Relaxed structures: P63mc CdS(10-10) on P21/c GeS2(001)

4 cells of CdS(10-10) on 1 of GeS2(001), with [0001] along [100]; the film is strained by −0.7% and −2.9% in the plane and +2.2% along its normal. The learned potential PET-MAD placed the film on the substrate, for up to three pairs of terminations. DFT then relaxed up to 6 Å on each side of the interface, with the rest of the substrate held and the rest of the film rigid, and the same atoms of each slab alone.

The strained slab of P63mc CdS(10-10) alone (48 Cd and 48 S atoms), relaxed in r2SCAN+rVV10:
96
Lattice="6.7167 0 0 0 16.1174 0 0 0 33.6" pbc="T T F"
S 1.519 1.667 6.802
S 1.519 5.697 6.803
S 1.519 9.727 6.802
S 1.519 13.756 6.802
Cd 5.985 1.662 7.622
Cd 5.985 5.692 7.623
Cd 5.985 9.721 7.622
Cd 5.984 13.751 7.622
Cd 2.169 3.683 8.127
Cd 2.169 7.713 8.128
Cd 2.169 11.742 8.127
Cd 2.169 15.771 8.128
S 4.733 3.678 8.344
S 4.732 7.708 8.343
S 4.732 11.737 8.343
S 4.733 15.767 8.343
S 1.366 3.669 10.599
S 1.366 7.699 10.599
S 1.366 11.729 10.598
S 1.365 15.758 10.599
Cd 5.56 3.678 10.749
Cd 5.56 7.708 10.749
Cd 5.56 11.738 10.749
Cd 5.559 15.766 10.749
Cd 2.13 1.652 11.92
S 4.667 1.664 11.949
Cd 2.13 5.682 11.92
S 4.667 5.694 11.949
Cd 2.13 9.711 11.92
S 4.667 9.723 11.949
Cd 2.13 13.74 11.92
S 4.667 13.752 11.949
S 1.305 1.66 14.313
Cd 5.487 1.657 14.343
S 1.305 5.69 14.313
Cd 5.487 5.686 14.343
S 1.305 9.719 14.313
Cd 5.487 9.715 14.343
S 1.305 13.748 14.313
Cd 5.487 13.745 14.343
Cd 2.13 3.667 15.591
S 4.667 3.679 15.62
Cd 2.13 7.696 15.591
S 4.667 7.708 15.62
Cd 2.13 11.726 15.591
S 4.667 11.738 15.62
Cd 2.13 15.755 15.591
S 4.667 15.767 15.62
S 1.305 3.675 17.984
Cd 5.487 3.671 18.014
S 1.305 7.704 17.984
Cd 5.487 7.7 18.014
S 1.305 11.734 17.984
Cd 5.487 11.73 18.014
S 1.305 15.763 17.984
Cd 5.487 15.759 18.014
Cd 2.13 1.652 19.262
S 4.667 1.664 19.291
Cd 2.13 5.682 19.262
S 4.667 5.694 19.291
Cd 2.13 9.711 19.262
S 4.667 9.723 19.291
Cd 2.13 13.74 19.262
S 4.667 13.752 19.291
S 1.305 1.66 21.655
Cd 5.487 1.657 21.685
S 1.305 5.69 21.655
Cd 5.487 5.686 21.685
S 1.305 9.719 21.655
Cd 5.487 9.715 21.685
S 1.305 13.748 21.655
Cd 5.487 13.745 21.685
Cd 2.195 3.673 22.857
Cd 2.195 7.703 22.857
Cd 2.195 11.732 22.857
Cd 2.195 15.761 22.857
S 4.719 3.673 23.007
S 4.719 7.703 23.007
S 4.719 11.732 23.007
S 4.719 15.761 23.007
S 1.376 3.675 25.263
S 1.376 7.704 25.263
S 1.376 11.734 25.263
S 1.376 15.763 25.263
Cd 5.527 3.674 25.468
Cd 5.527 7.704 25.468
Cd 5.527 11.733 25.468
Cd 5.527 15.762 25.468
Cd 2.634 1.659 25.984
Cd 2.634 5.688 25.984
Cd 2.634 9.718 25.984
Cd 2.634 13.747 25.984
S 4.887 1.659 26.798
S 4.887 5.689 26.798
S 4.887 9.718 26.798
S 4.887 13.748 26.798
